Relaxed structures from a DFT study of SiN(C(CH3)(NCH3))(CH3) adsorbed on Sc/Si-terminated ScSi(010) (axes c < a < b)

They can include metastable forms and reference structures, such as a clean host or a free molecule. Learned potentials proposed many of the starting structures, and made any amorphous part.

A slab (C4H9N2Sc32Si33), relaxed in rev-vdW-DF2 with the first 32 atoms held:
80
Lattice="10.8048 0 0 -0.896 10.7675 0 0 0 25" pbc="T T F"
Sc 0.619 0.673 6
Sc 6.022 0.673 6
Sc 3.096 3.365 6
Sc 8.499 3.365 6
Sc 0.171 6.057 6
Sc 5.574 6.057 6
Sc 2.648 8.749 6
Sc 8.051 8.749 6
Si 3.321 0.673 6.562
Si 8.723 0.673 6.562
Si 0.395 3.365 6.562
Si 5.798 3.365 6.562
Si 2.873 6.057 6.562
Si 8.275 6.057 6.562
Si -0.053 8.749 6.562
Si 5.35 8.749 6.562
Si 4.559 2.019 8.182
Si 9.961 2.019 8.182
Si 1.634 4.711 8.182
Si 7.036 4.711 8.182
Si 4.111 7.403 8.182
Si 9.514 7.403 8.182
Si 1.186 10.095 8.182
Si 6.588 10.095 8.182
Sc 1.858 2.019 8.744
Sc 7.26 2.019 8.744
Sc 4.335 4.711 8.744
Sc 9.738 4.711 8.744
Sc 1.41 7.403 8.744
Sc 6.812 7.403 8.744
Sc 3.887 10.095 8.744
Sc 9.289 10.095 8.744
Sc 4.573 2.012 10.94
Sc 9.963 2.049 10.946
Sc 1.621 4.724 10.941
Sc 7.038 4.682 10.945
Sc 4.07 7.399 10.929
Sc 9.518 7.393 10.926
Sc 1.222 10.107 10.933
Sc 6.595 10.099 10.93
Si 6.766 7.365 11.441
Si 1.861 2.025 11.487
Si 7.279 2.009 11.531
Si 4.334 4.71 11.485
Si 9.724 4.725 11.535
Si 1.386 7.418 11.521
Si 3.903 10.089 11.515
Si 9.34 10.137 11.47
Si 8.063 8.729 12.865
Si 5.558 6.04 13.14
Si 0.641 0.695 13.155
Si 6.039 0.665 13.179
Si 3.098 3.368 13.154
Si 8.498 3.375 13.211
Si 0.166 6.064 13.17
Si 2.639 8.752 13.157
Sc 3.334 0.684 13.57
Sc 0.408 3.376 13.584
Sc 5.79 3.359 13.577
Sc 2.871 6.054 13.568
Sc 5.389 8.723 13.62
Sc 8.759 0.606 13.678
Sc 8.255 6.159 13.702
Sc -0.13 8.775 13.74
Si 7.699 8.868 15.141
N 8.501 7.209 15.871
N -0.154 8.09 15.891
H 6.546 6.483 16.085
H 1.657 9.125 16.072
C 9.766 7.301 16.445
C 7.498 6.424 16.63
H 1.767 7.439 16.584
C 1.107 8.328 16.592
H 7.784 5.361 16.707
H 9.677 5.493 17.615
H 7.333 6.824 17.645
H 0.95 8.644 17.637
C 10.039 6.525 17.704
H 0.304 6.491 17.932
H 9.518 6.977 18.566

A slab (C4H9N2Sc32Si33), relaxed in rev-vdW-DF2 with the first 32 atoms held:
80
Lattice="10.8048 0 0 -0.896 10.7675 0 0 0 25" pbc="T T F"
Sc 0.619 0.673 6
Sc 6.022 0.673 6
Sc 3.096 3.365 6
Sc 8.499 3.365 6
Sc 0.171 6.057 6
Sc 5.574 6.057 6
Sc 2.648 8.749 6
Sc 8.051 8.749 6
Si 3.321 0.673 6.562
Si 8.723 0.673 6.562
Si 0.395 3.365 6.562
Si 5.798 3.365 6.562
Si 2.873 6.057 6.562
Si 8.275 6.057 6.562
Si -0.053 8.749 6.562
Si 5.35 8.749 6.562
Si 4.559 2.019 8.182
Si 9.961 2.019 8.182
Si 1.634 4.711 8.182
Si 7.036 4.711 8.182
Si 4.111 7.403 8.182
Si 9.514 7.403 8.182
Si 1.186 10.095 8.182
Si 6.588 10.095 8.182
Sc 1.858 2.019 8.744
Sc 7.26 2.019 8.744
Sc 4.335 4.711 8.744
Sc 9.738 4.711 8.744
Sc 1.41 7.403 8.744
Sc 6.812 7.403 8.744
Sc 3.887 10.095 8.744
Sc 9.289 10.095 8.744
Sc 9.969 2.006 10.94
Sc 4.559 2.061 10.93
Sc 1.624 4.674 10.933
Sc 7.021 4.723 10.942
Sc 4.121 7.4 10.926
Sc 9.483 7.399 10.946
Sc 1.182 10.088 10.929
Sc 6.617 10.096 10.945
Si 3.92 10.144 11.442
Si 1.864 2.004 11.515
Si 7.261 2.021 11.485
Si 4.318 4.734 11.521
Si 9.731 4.708 11.487
Si 1.371 7.349 11.47
Si 6.797 7.415 11.535
Si 9.301 10.077 11.531
Si 2.669 8.739 12.865
Si 6.037 0.69 13.141
Si 0.628 0.657 13.179
Si 3.092 3.376 13.158
Si 8.496 3.364 13.154
Si 0.15 6.034 13.155
Si 5.565 6.062 13.17
Si 8.04 8.749 13.211
Sc 3.348 0.637 13.619
Sc 8.728 0.682 13.577
Sc 0.385 3.351 13.57
Sc 5.8 3.367 13.568
Sc 8.264 6.044 13.584
Sc 2.839 6.133 13.741
Sc 0.016 8.719 13.678
Sc 5.245 8.761 13.703
Si 2.497 9.09 15.14
N 3.518 6.216 15.893
N 4.215 8.433 15.874
H 2.635 4.327 16.079
H 4.76 10.444 16.099
C 4.231 7.164 16.445
H 4.328 4.355 16.58
C 3.388 4.94 16.594
C 4.909 9.498 16.637
H 5.993 9.311 16.708
H 3.067 5.07 17.641
H 6.021 7.42 17.621
C 5.03 6.953 17.702
H 4.5 9.618 17.655
H 5.173 5.889 17.914
H 4.526 7.412 18.57

A slab (C4H9N2Sc32Si33), relaxed in rev-vdW-DF2 with the first 32 atoms held:
80
Lattice="10.8048 0 0 -0.896 10.7675 0 0 0 25" pbc="T T F"
Sc 0.619 0.673 6
Sc 6.022 0.673 6
Sc 3.096 3.365 6
Sc 8.499 3.365 6
Sc 0.171 6.057 6
Sc 5.574 6.057 6
Sc 2.648 8.749 6
Sc 8.051 8.749 6
Si 3.321 0.673 6.562
Si 8.723 0.673 6.562
Si 0.395 3.365 6.562
Si 5.798 3.365 6.562
Si 2.873 6.057 6.562
Si 8.275 6.057 6.562
Si -0.053 8.749 6.562
Si 5.35 8.749 6.562
Si 4.559 2.019 8.182
Si 9.961 2.019 8.182
Si 1.634 4.711 8.182
Si 7.036 4.711 8.182
Si 4.111 7.403 8.182
Si 9.514 7.403 8.182
Si 1.186 10.095 8.182
Si 6.588 10.095 8.182
Sc 1.858 2.019 8.744
Sc 7.26 2.019 8.744
Sc 4.335 4.711 8.744
Sc 9.738 4.711 8.744
Sc 1.41 7.403 8.744
Sc 6.812 7.403 8.744
Sc 3.887 10.095 8.744
Sc 9.289 10.095 8.744
Sc 4.569 2.021 10.938
Sc 9.963 2.035 10.939
Sc 1.634 4.708 10.919
Sc 4.083 7.399 10.921
Sc 9.509 7.393 10.942
Sc 1.201 10.1 10.942
Sc 6.588 10.106 10.933
Sc 7.039 4.7 10.957
Si 1.859 2.011 11.499
Si 7.273 2.026 11.534
Si 4.344 4.715 11.5
Si 9.727 4.708 11.51
Si 1.403 7.407 11.498
Si 6.766 7.372 11.461
Si 3.883 10.096 11.506
Si 9.325 10.136 11.473
Si 8.04 8.75 12.887
Si 0.2 6.026 13.058
Si 2.613 8.751 13.142
Si 0.631 0.67 13.156
Si 6.016 0.684 13.159
Si 3.105 3.361 13.158
Si 8.503 3.406 13.201
Si 5.585 6.05 13.161
Sc 3.323 0.675 13.592
Sc 0.417 3.364 13.58
Sc 5.793 3.37 13.601
Sc 2.876 6.048 13.573
Sc 5.329 8.75 13.608
Sc 8.728 0.637 13.691
Sc 8.387 6.292 13.938
Sc -0.19 8.628 13.92
Si 7.579 9 15.155
C 9.653 7.242 15.706
N 8.19 7.417 15.88
N -0.326 8.384 15.887
H 9.555 5.062 16.066
H 0.38 5.786 16.118
C 10.131 5.961 16.38
H 6.435 7.162 17.011
C 7.514 6.973 17.115
C -0.145 8.922 17.217
H 0.542 9.782 17.177
H 7.652 5.893 17.279
H 10.051 6.001 17.483
H 9.706 9.282 17.655
H 0.288 8.181 17.919
H 7.88 7.51 18.009

A slab (C4H9N2Sc32Si33), relaxed in rev-vdW-DF2 with the first 32 atoms held:
80
Lattice="10.8048 0 0 -0.896 10.7675 0 0 0 25" pbc="T T F"
Sc 0.619 0.673 6
Sc 6.022 0.673 6
Sc 3.096 3.365 6
Sc 8.499 3.365 6
Sc 0.171 6.057 6
Sc 5.574 6.057 6
Sc 2.648 8.749 6
Sc 8.051 8.749 6
Si 3.321 0.673 6.562
Si 8.723 0.673 6.562
Si 0.395 3.365 6.562
Si 5.798 3.365 6.562
Si 2.873 6.057 6.562
Si 8.275 6.057 6.562
Si -0.053 8.749 6.562
Si 5.35 8.749 6.562
Si 4.559 2.019 8.182
Si 9.961 2.019 8.182
Si 1.634 4.711 8.182
Si 7.036 4.711 8.182
Si 4.111 7.403 8.182
Si 9.514 7.403 8.182
Si 1.186 10.095 8.182
Si 6.588 10.095 8.182
Sc 1.858 2.019 8.744
Sc 7.26 2.019 8.744
Sc 4.335 4.711 8.744
Sc 9.738 4.711 8.744
Sc 1.41 7.403 8.744
Sc 6.812 7.403 8.744
Sc 3.887 10.095 8.744
Sc 9.289 10.095 8.744
Sc 4.573 2.013 10.943
Sc 9.963 2.041 10.941
Sc 1.631 4.726 10.94
Sc 7.038 4.681 10.944
Sc 9.527 7.392 10.916
Sc 1.208 10.097 10.943
Sc 6.569 10.101 10.93
Sc 4.091 7.407 10.956
Si 6.782 7.359 11.447
Si 1.862 2.021 11.48
Si 7.273 2.004 11.526
Si 4.336 4.713 11.496
Si 9.733 4.711 11.514
Si 1.403 7.419 11.533
Si 3.89 10.086 11.537
Si 9.323 10.137 11.457
Si 8.053 8.75 12.866
Si 0.64 0.681 13.118
Si 5.565 6.06 13.149
Si 6.029 0.674 13.176
Si 8.499 3.346 13.167
Si 3.096 3.367 13.156
Si 0.164 6.065 13.16
Si 2.629 8.754 13.216
Sc 3.314 0.685 13.585
Sc 0.404 3.366 13.571
Sc 5.793 3.376 13.582
Sc 2.875 6.051 13.589
Sc 8.26 6.111 13.625
Sc -0.189 8.757 13.709
Sc 5.437 8.758 13.682
Sc 8.732 0.54 13.764
Si 7.915 8.386 15.172
N 9.587 0.566 15.871
N 9.557 9.168 15.915
H 8.648 2.426 16.099
H 10.415 2.51 16.253
H 10.058 7.191 16.376
C 9.552 10.476 16.367
C 9.521 1.888 16.488
H 0.599 8.325 16.645
C -0.494 8.195 16.742
H 0.896 1.164 17.347
C 0.628 0.105 17.437
H 0.652 10.281 17.376
H 9.439 1.838 17.588
H 10.04 8.257 17.809
H -0.694 10.72 18.444

A slab (C4H9N2Sc32Si33), relaxed in rev-vdW-DF2 with the first 32 atoms held:
80
Lattice="10.8048 0 0 -0.896 10.7675 0 0 0 25" pbc="T T F"
Sc 0.619 0.673 6
Sc 6.022 0.673 6
Sc 3.096 3.365 6
Sc 8.499 3.365 6
Sc 0.171 6.057 6
Sc 5.574 6.057 6
Sc 2.648 8.749 6
Sc 8.051 8.749 6
Si 3.321 0.673 6.562
Si 8.723 0.673 6.562
Si 0.395 3.365 6.562
Si 5.798 3.365 6.562
Si 2.873 6.057 6.562
Si 8.275 6.057 6.562
Si -0.053 8.749 6.562
Si 5.35 8.749 6.562
Si 4.559 2.019 8.182
Si 9.961 2.019 8.182
Si 1.634 4.711 8.182
Si 7.036 4.711 8.182
Si 4.111 7.403 8.182
Si 9.514 7.403 8.182
Si 1.186 10.095 8.182
Si 6.588 10.095 8.182
Sc 1.858 2.019 8.744
Sc 7.26 2.019 8.744
Sc 4.335 4.711 8.744
Sc 9.738 4.711 8.744
Sc 1.41 7.403 8.744
Sc 6.812 7.403 8.744
Sc 3.887 10.095 8.744
Sc 9.289 10.095 8.744
Sc 4.551 2.038 10.93
Sc 9.991 2.019 10.944
Sc 1.641 4.697 10.943
Sc 4.111 7.38 10.942
Sc 9.498 7.404 10.94
Sc 1.164 10.091 10.941
Sc 6.6 10.082 10.916
Sc 7.031 4.731 10.956
Si 7.302 2.052 11.447
Si 1.874 2.008 11.526
Si 4.344 4.709 11.538
Si 9.736 4.71 11.496
Si 1.408 7.398 11.48
Si 6.796 7.408 11.533
Si 3.848 10.058 11.457
Si 9.289 10.099 11.514
Si 6.021 0.671 12.866
Si 8.495 3.373 13.149
Si 2.643 8.727 13.117
Si 0.638 0.675 13.167
Si 3.096 3.357 13.176
Si 0.169 6.058 13.156
Si 5.567 6.075 13.216
Si 8.042 8.755 13.16
Sc 8.667 0.683 13.626
Sc 0.384 3.369 13.582
Sc 2.86 6.062 13.585
Sc 8.281 6.055 13.589
Sc -0.053 8.74 13.572
Sc 5.796 3.276 13.682
Sc 5.329 8.884 13.709
Sc 3.453 0.674 13.764
Si 6.371 0.839 15.172
N 4.831 9.906 15.916
N 2.6 10.587 15.87
H 1.565 0.601 16.1
H 0.731 9.599 16.239
H 6.842 9.577 16.383
C 3.527 9.801 16.366
C 1.276 10.539 16.484
H 5.829 8.137 16.642
C 5.863 9.236 16.744
H 2.18 8.427 17.343
H 3.879 7.916 17.369
C 3.213 8.783 17.433
H 1.316 10.616 17.584
H 5.774 9.496 17.812
H 3.332 9.218 18.441
